Relaxed structures from a DFT study of Mg on W's site at the 1/2⟨111⟩ edge dislocation in W (Im-3m)

They can include metastable forms and reference structures, such as a clean host or a free molecule. Learned potentials proposed many of the starting structures, and made any amorphous part.

The defect in the dipole's cell (MgW608), relaxed in PBEsol with the first 428 atoms held:
609
Lattice="39.8148 0 0 0.4843 31.2347 -2.5757 0 0 7.7272" pbc="T T T"
W 0.711 15.689 -1.291
W 3.355 15.82 -1.294
W 16.659 15.759 -1.286
W 6.01 15.929 -1.294
W 14.012 15.882 -1.284
W 8.679 15.984 -1.291
W 11.351 15.967 -1.287
W 0.592 20.234 -1.29
W 3.272 20.339 -1.292
W 16.762 20.297 -1.286
W 5.967 20.417 -1.292
W 11.377 20.444 -1.288
W 14.076 20.389 -1.286
W 8.672 20.455 -1.29
W 0.388 24.712 -1.285
W 3.152 24.807 -1.289
W 16.925 24.777 -1.291
W 5.909 24.88 -1.291
W 8.663 24.918 -1.29
W 11.415 24.911 -1.289
W 14.168 24.861 -1.289
W 22.781 28.905 -1.29
W 19.92 29.047 -1.291
W 37.164 28.962 -1.287
W 40.011 29.091 -1.287
W 3.028 29.21 -1.289
W 17.08 29.177 -1.29
W 5.849 29.31 -1.29
W 14.257 29.289 -1.29
W 8.653 29.368 -1.291
W 11.45 29.361 -1.29
W 5.374 9.097 -0.057
W 7.901 9.272 -0.063
W 0.574 0.068 -0.001
W 17.627 0.074 -0.002
W 3.426 0.197 -0.001
W 14.772 0.211 -0.003
W 6.273 0.311 -0.003
W 11.928 0.324 0
W 9.102 0.365 -0.002
W 26.237 4.12 -0.001
W 29.012 4.095 0
W 31.789 4.123 0.001
W 23.455 4.192 0
W 34.573 4.195 0
W 20.657 4.295 0.002
W 37.372 4.295 -0.003
W 0.37 4.408 -0.006
W 17.84 4.415 0.005
W 3.21 4.536 -0.01
W 14.991 4.553 0.006
W 6.105 4.687 -0.01
W 12.079 4.715 -0.001
W 9.093 4.819 0
W 23.569 8.638 -0.002
W 26.292 8.576 -0.002
W 29.019 8.553 -0.001
W 31.748 8.574 0.001
W 34.474 8.634 0.002
W 20.855 8.729 0.001
W 37.193 8.722 -0.002
W 18.154 8.838 0.008
W 39.901 8.827 -0.008
W 2.76 8.949 -0.023
W 15.489 8.968 0.026
W 10.375 9.293 0.041
W 18.364 13.384 -0.001
W 39.701 13.363 0
W 2.523 13.502 -0.004
W 15.731 13.528 0.002
W 5.157 13.643 -0.005
W 7.801 13.742 -0.004
W 13.098 13.666 0.002
W 10.452 13.753 0
W 2.43 18.047 -0.005
W 5.097 18.148 -0.005
W 15.82 18.071 0.002
W 7.779 18.21 -0.003
W 10.468 18.217 0
W 13.151 18.166 0.002
W 2.308 22.552 -0.002
W 5.031 22.632 -0.004
W 15.933 22.578 -0.001
W 7.758 22.681 -0.003
W 10.486 22.687 -0.001
W 13.212 22.651 0
W 18.875 26.91 -0.005
W 39.164 26.873 0.003
W 2.158 26.983 0
W 16.072 27.02 -0.002
W 4.952 27.076 -0.002
W 7.733 27.134 -0.003
W 10.508 27.145 -0.002
W 13.285 27.104 -0.001
W 27.611 30.897 -0.001
W 30.434 30.887 0.001
W 24.773 30.992 0
W 33.269 30.965 0
W 21.919 31.124 0
W 36.119 31.087 -0.002
W 38.972 31.217 -0.001
W 12.895 9.13 0.063
W 7.845 6.914 1.249
W 25.276 1.925 1.288
W 28.078 1.872 1.288
W 30.875 1.887 1.288
W 22.458 2.027 1.288
W 33.685 1.962 1.288
W 36.509 2.071 1.286
W 19.623 2.152 1.289
W 39.346 2.193 1.285
W 2.385 2.325 1.284
W 16.77 2.29 1.288
W 13.895 2.44 1.286
W 5.261 2.468 1.286
W 8.141 2.579 1.282
W 11.014 2.568 1.288
W 28.098 6.325 1.287
W 30.85 6.332 1.288
W 22.591 6.436 1.289
W 25.346 6.362 1.287
W 33.605 6.383 1.288
W 19.829 6.534 1.292
W 36.365 6.465 1.286
W 17.058 6.646 1.3
W 39.13 6.564 1.281
W 2.091 6.674 1.271
W 4.908 6.789 1.259
W 14.248 6.765 1.31
W 11.331 6.902 1.325
W 36.219 10.936 1.29
W 20.054 11.022 1.287
W 38.894 11.047 1.287
W 17.401 11.149 1.293
W 1.731 11.175 1.279
W 4.355 11.326 1.27
W 14.775 11.3 1.302
W 6.958 11.479 1.267
W 9.565 11.543 1.288
W 12.173 11.461 1.306
W 1.592 15.734 1.284
W 17.539 15.714 1.289
W 14.896 15.844 1.292
W 4.239 15.86 1.281
W 12.24 15.945 1.29
W 6.899 15.955 1.283
W 9.57 15.986 1.287
W 1.483 20.271 1.284
W 17.653 20.261 1.288
W 4.169 20.369 1.283
W 6.868 20.435 1.285
W 12.278 20.431 1.289
W 14.973 20.361 1.29
W 9.574 20.457 1.287
W 1.309 24.746 1.289
W 17.845 24.745 1.283
W 4.072 24.835 1.286
W 15.086 24.836 1.286
W 6.828 24.898 1.285
W 9.58 24.921 1.286
W 12.332 24.899 1.287
W 35.253 28.87 1.289
W 20.871 29.001 1.285
W 38.115 29.006 1.289
W 1.141 29.131 1.288
W 18.025 29.135 1.285
W 3.97 29.246 1.286
W 6.786 29.336 1.285
W 12.383 29.343 1.285
W 15.196 29.255 1.286
W 9.586 29.374 1.285
W 3.644 8.994 2.544
W 6.228 9.16 2.504
W 8.746 9.3 2.54
W 18.579 0.028 2.575
W 1.525 0.112 2.575
W 4.377 0.238 2.574
W 15.724 0.166 2.573
W 7.218 0.338 2.571
W 12.874 0.291 2.574
W 10.042 0.362 2.574
W 27.163 4.106 2.575
W 29.937 4.099 2.576
W 32.716 4.143 2.576
W 24.384 4.164 2.575
W 35.505 4.226 2.575
W 21.591 4.258 2.577
W 38.308 4.331 2.572
W 1.313 4.449 2.568
W 18.781 4.373 2.579
W 15.946 4.505 2.583
W 4.167 4.583 2.566
W 7.089 4.737 2.574
W 13.058 4.661 2.581
W 10.076 4.81 2.566
W 24.476 8.614 2.573
W 27.2 8.563 2.574
W 29.928 8.555 2.576
W 32.656 8.59 2.577
W 21.758 8.696 2.575
W 35.381 8.661 2.577
W 19.052 8.8 2.581
W 38.098 8.755 2.572
W 0.982 8.865 2.564
W 16.375 8.921 2.593
W 13.754 9.07 2.625
W 11.222 9.255 2.642
W 19.244 13.339 2.574
W 37.936 13.276 2.577
W 0.766 13.408 2.574
W 16.608 13.479 2.577
W 3.401 13.55 2.571
W 13.976 13.623 2.578
W 6.037 13.683 2.571
W 11.336 13.732 2.577
W 8.685 13.758 2.573
W 0.66 17.966 2.572
W 16.705 18.033 2.577
W 3.317 18.084 2.57
W 14.043 18.138 2.578
W 5.99 18.174 2.571
W 8.675 18.219 2.573
W 11.364 18.205 2.576
W 0.498 22.487 2.577
W 16.838 22.548 2.574
W 3.215 22.581 2.572
W 14.12 22.63 2.576
W 5.939 22.653 2.572
W 8.667 22.688 2.573
W 11.395 22.68 2.575
W 19.814 26.871 2.57
W 40.102 26.911 2.577
W 3.09 27.016 2.574
W 17.005 26.986 2.572
W 5.88 27.1 2.573
W 8.658 27.144 2.573
W 11.433 27.137 2.574
W 14.212 27.08 2.574
W 28.553 30.881 2.576
W 31.377 30.904 2.578
W 25.72 30.953 2.575
W 34.218 31.004 2.575
W 22.871 31.078 2.576
W 37.07 31.13 2.574
W 20.015 31.216 2.575
W 3.022 6.712 3.841
W 5.87 6.835 3.829
W 5.223 11.382 3.842
W 7.826 11.514 3.846
W 26.212 1.9 3.864
W 29.01 1.869 3.864
W 31.81 1.906 3.864
W 23.399 1.989 3.863
W 34.625 1.996 3.863
W 20.57 2.109 3.864
W 37.454 2.111 3.861
W 0.48 2.236 3.86
W 17.724 2.243 3.864
W 3.342 2.372 3.86
W 14.856 2.39 3.862
W 6.223 2.512 3.862
W 11.973 2.532 3.86
W 9.099 2.584 3.859
W 26.263 6.345 3.862
W 29.015 6.322 3.863
W 31.768 6.345 3.864
W 23.51 6.408 3.863
W 34.524 6.407 3.863
W 20.75 6.499 3.866
W 37.286 6.497 3.86
W 0.238 6.599 3.854
W 17.984 6.607 3.872
W 15.193 6.724 3.884
W 8.96 6.919 3.85
W 12.319 6.864 3.899
W 20.943 10.983 3.861
W 37.113 10.971 3.865
W 18.283 11.105 3.866
W 39.78 11.088 3.86
W 2.609 11.222 3.852
W 15.648 11.246 3.874
W 13.041 11.413 3.883
W 10.437 11.53 3.874
W 39.646 15.643 3.862
W 18.419 15.668 3.863
W 2.473 15.778 3.858
W 15.778 15.802 3.867
W 5.124 15.897 3.857
W 13.127 15.916 3.867
W 7.788 15.974 3.86
W 10.46 15.981 3.864
W 2.377 20.306 3.859
W 15.868 20.331 3.865
W 5.068 20.395 3.859
W 7.77 20.447 3.861
W 13.178 20.412 3.865
W 10.476 20.453 3.863
W 18.767 24.71 3.857
W 39.28 24.678 3.868
W 2.231 24.778 3.863
W 16.005 24.808 3.861
W 4.99 24.859 3.861
W 7.746 24.911 3.861
W 10.498 24.919 3.862
W 13.25 24.882 3.862
W 36.209 28.917 3.865
W 21.824 28.954 3.861
W 39.063 29.049 3.864
W 18.971 29.092 3.86
W 2.086 29.171 3.863
W 16.137 29.217 3.861
W 4.91 29.28 3.861
W 13.319 29.319 3.861
W 7.72 29.356 3.861
W 10.518 29.371 3.861
W 16.676 0.12 5.149
W 5.325 0.277 5.149
W 13.822 0.253 5.149
W 8.161 0.356 5.148
W 36.438 4.259 5.149
W 39.246 4.369 5.146
W 2.259 4.491 5.142
W 5.133 4.634 5.141
W 11.078 4.768 5.137
W 25.384 8.593 5.149
W 39.001 8.79 5.146
W 1.873 8.905 5.135
W 4.513 9.043 5.108
W 7.064 9.223 5.073
W 20.125 13.295 5.148
W 1.645 13.455 5.149
W 4.278 13.598 5.146
W 6.918 13.717 5.147
W 1.544 18.008 5.147
W 4.206 18.118 5.146
W 6.884 18.195 5.147
W 17.742 22.515 5.148
W 4.122 22.608 5.147
W 6.848 22.669 5.148
W 20.755 26.829 5.144
W 17.939 26.949 5.147
W 6.806 27.119 5.148
W 9.583 27.148 5.149
W 15.141 27.052 5.149
W 39.438 0.025 5.15
W 2.475 0.155 5.151
W 10.984 0.347 5.151
W 25.311 4.14 5.151
W 28.088 4.098 5.151
W 30.863 4.108 5.152
W 22.524 4.224 5.152
W 33.644 4.167 5.151
W 19.72 4.334 5.154
W 16.896 4.459 5.158
W 14.028 4.606 5.156
W 8.095 4.783 5.159
W 28.11 8.556 5.15
W 30.838 8.562 5.152
W 33.565 8.611 5.153
W 22.663 8.666 5.15
W 36.287 8.69 5.151
W 19.952 8.763 5.154
W 17.263 8.878 5.163
W 14.616 9.017 5.187
W 12.057 9.2 5.225
W 9.556 9.3 5.156
W 38.819 13.319 5.152
W 17.486 13.431 5.151
W 14.854 13.577 5.154
W 12.218 13.703 5.154
W 9.568 13.762 5.15
W 17.589 17.992 5.153
W 14.932 18.106 5.154
W 9.572 18.221 5.15
W 12.259 18.189 5.153
W 1.403 22.52 5.151
W 15.027 22.606 5.151
W 9.577 22.69 5.15
W 12.304 22.668 5.151
W 38.225 26.834 5.155
W 1.223 26.947 5.152
W 4.022 27.047 5.15
W 12.358 27.123 5.15
W 26.667 30.92 5.15
W 29.493 30.878 5.151
W 32.322 30.931 5.152
W 23.822 31.034 5.152
W 35.168 31.045 5.15
W 20.968 31.17 5.151
W 38.021 31.173 5.15
W 27.145 1.883 6.44
W 29.943 1.875 6.44
W 32.746 1.932 6.439
W 24.338 1.955 6.439
W 35.567 2.032 6.438
W 21.515 2.067 6.44
W 18.675 2.197 6.44
W 38.399 2.151 6.436
W 1.431 2.28 6.436
W 15.814 2.339 6.439
W 4.301 2.42 6.437
W 12.933 2.49 6.436
W 7.182 2.55 6.436
W 10.057 2.582 6.439
W 27.181 6.332 6.438
W 29.933 6.325 6.439
W 24.428 6.383 6.439
W 32.686 6.362 6.44
W 35.444 6.435 6.438
W 21.671 6.467 6.441
W 38.208 6.53 6.435
W 1.163 6.636 6.426
W 18.907 6.569 6.446
W 3.961 6.749 6.413
W 6.849 6.882 6.393
W 21.835 10.947 6.436
W 38.005 11.008 6.439
W 0.849 11.131 6.433
W 19.167 11.063 6.44
W 16.523 11.196 6.447
W 3.483 11.273 6.424
W 6.089 11.435 6.417
W 8.694 11.537 6.429
W 16.128 6.685 6.456
W 13.293 6.811 6.466
W 10.273 6.922 6.451
W 13.906 11.357 6.457
W 11.304 11.501 6.455
W 19.299 15.622 -1.289
W 27.312 19.745 -1.332
W 29.917 19.706 -1.254
W 32.507 19.806 -1.262
W 24.694 19.888 -1.3
W 22.077 20.048 -1.302
W 35.111 19.97 -1.276
W 37.747 20.111 -1.282
W 19.429 20.181 -1.289
W 28.304 24.329 -1.298
W 25.3 24.432 -1.319
W 34.635 24.495 -1.261
W 22.467 24.559 -1.308
W 37.432 24.605 -1.277
W 19.689 24.674 -1.297
W 28.537 28.662 -1.29
W 31.413 28.693 -1.287
W 25.662 28.754 -1.287
W 34.294 28.821 -1.286
W 31.742 24.353 -1.242
W 26.54 22.049 -0.077
W 29.024 13.025 -0.001
W 31.714 13.046 0.002
W 23.664 13.138 -0.004
W 26.336 13.053 -0.003
W 34.39 13.124 0.003
W 37.052 13.234 0.002
W 21.007 13.252 -0.004
W 26.376 17.538 -0.003
W 29.028 17.478 0
W 31.682 17.523 0.002
W 34.317 17.644 0.004
W 23.744 17.667 -0.005
W 21.112 17.814 -0.002
W 36.95 17.787 0.002
W 18.472 17.949 0.001
W 39.592 17.923 -0.002
W 29.041 21.956 -0.009
W 23.981 22.228 -0.04
W 34.082 22.199 0.044
W 36.722 22.336 0.016
W 21.335 22.365 -0.015
W 18.645 22.48 -0.005
W 39.41 22.451 0.004
W 27.516 26.481 0.014
W 30.5 26.464 -0.013
W 24.567 26.638 -0.007
W 33.461 26.607 0.008
W 21.699 26.785 -0.009
W 36.337 26.751 0.009
W 31.533 22.023 0.078
W 26.279 24.375 1.249
W 25.418 10.832 1.284
W 28.12 10.79 1.287
W 30.826 10.796 1.288
W 33.529 10.847 1.291
W 22.728 10.914 1.284
W 25.474 15.333 1.282
W 28.131 15.26 1.282
W 30.807 15.27 1.291
W 33.471 15.347 1.294
W 22.818 15.441 1.281
W 36.123 15.464 1.292
W 20.179 15.577 1.286
W 38.765 15.598 1.288
W 28.145 19.716 1.252
W 30.751 19.73 1.329
W 25.556 19.83 1.261
W 33.37 19.861 1.301
W 22.951 19.998 1.276
W 35.985 20.019 1.302
W 20.314 20.139 1.281
W 38.631 20.154 1.289
W 29.646 24.331 1.294
W 32.727 24.405 1.324
W 23.402 24.522 1.263
W 35.573 24.531 1.309
W 20.612 24.636 1.277
W 38.357 24.642 1.296
W 26.621 28.713 1.289
W 29.498 28.659 1.291
W 32.372 28.729 1.287
W 23.739 28.854 1.286
W 27.38 21.96 2.514
W 24.845 22.184 2.519
W 27.232 13.038 2.573
W 29.92 13.026 2.576
W 24.553 13.106 2.572
W 32.605 13.07 2.577
W 21.891 13.212 2.572
W 35.279 13.158 2.578
W 27.275 17.536 2.584
W 29.919 17.459 2.563
W 24.62 17.614 2.567
W 32.561 17.561 2.578
W 35.193 17.694 2.581
W 21.991 17.768 2.574
W 37.831 17.833 2.576
W 19.352 17.904 2.575
W 29.855 21.977 2.602
W 32.365 22.079 2.648
W 34.949 22.245 2.609
W 22.224 22.32 2.557
W 19.544 22.444 2.568
W 37.614 22.377 2.586
W 28.519 26.434 2.584
W 31.507 26.505 2.579
W 25.535 26.583 2.567
W 22.649 26.739 2.567
W 34.428 26.659 2.585
W 37.282 26.793 2.582
W 26.393 19.785 3.842
W 23.826 19.944 3.846
W 27.258 24.341 3.815
W 24.349 24.479 3.837
W 21.538 24.598 3.849
W 26.318 10.813 3.861
W 29.022 10.787 3.863
W 31.727 10.809 3.865
W 23.624 10.883 3.859
W 34.426 10.875 3.867
W 26.355 15.296 3.854
W 29.027 15.252 3.863
W 31.699 15.285 3.872
W 23.702 15.402 3.857
W 34.356 15.383 3.869
W 21.058 15.531 3.86
W 37.004 15.509 3.866
Mg 29.031 19.69 3.861
W 31.67 19.764 3.884
W 34.237 19.916 3.882
W 21.192 20.095 3.857
W 36.869 20.067 3.87
W 18.545 20.221 3.862
W 39.515 20.194 3.864
W 30.757 24.326 3.909
W 33.685 24.452 3.893
W 36.505 24.567 3.88
W 27.58 28.675 3.861
W 30.454 28.663 3.868
W 24.7 28.804 3.863
W 33.334 28.774 3.864
W 25.446 13.08 5.148
W 22.777 13.173 5.148
W 30.783 17.523 5.142
W 25.499 17.579 5.148
W 22.868 17.719 5.146
W 28.218 21.983 5.113
W 25.706 22.112 5.085
W 23.11 22.274 5.122
W 20.442 22.406 5.141
W 29.502 26.423 5.149
W 26.514 26.528 5.147
W 23.603 26.691 5.143
W 28.128 13.029 5.15
W 30.818 13.033 5.153
W 33.5 13.094 5.154
W 36.167 13.195 5.154
W 28.138 17.464 5.164
W 33.44 17.593 5.158
W 36.072 17.742 5.153
W 20.232 17.859 5.151
W 38.711 17.878 5.151
W 30.689 21.938 5.205
W 33.22 22.155 5.214
W 35.833 22.29 5.172
W 38.511 22.415 5.159
W 32.49 26.556 5.161
W 35.385 26.706 5.16
W 27.218 10.799 6.438
W 29.923 10.789 6.439
W 32.628 10.826 6.442
W 24.519 10.854 6.435
W 35.324 10.904 6.442
W 27.246 15.277 6.435
W 29.922 15.256 6.444
W 32.582 15.318 6.444
W 24.586 15.364 6.432
W 35.241 15.421 6.445
W 21.938 15.486 6.434
W 37.884 15.554 6.441
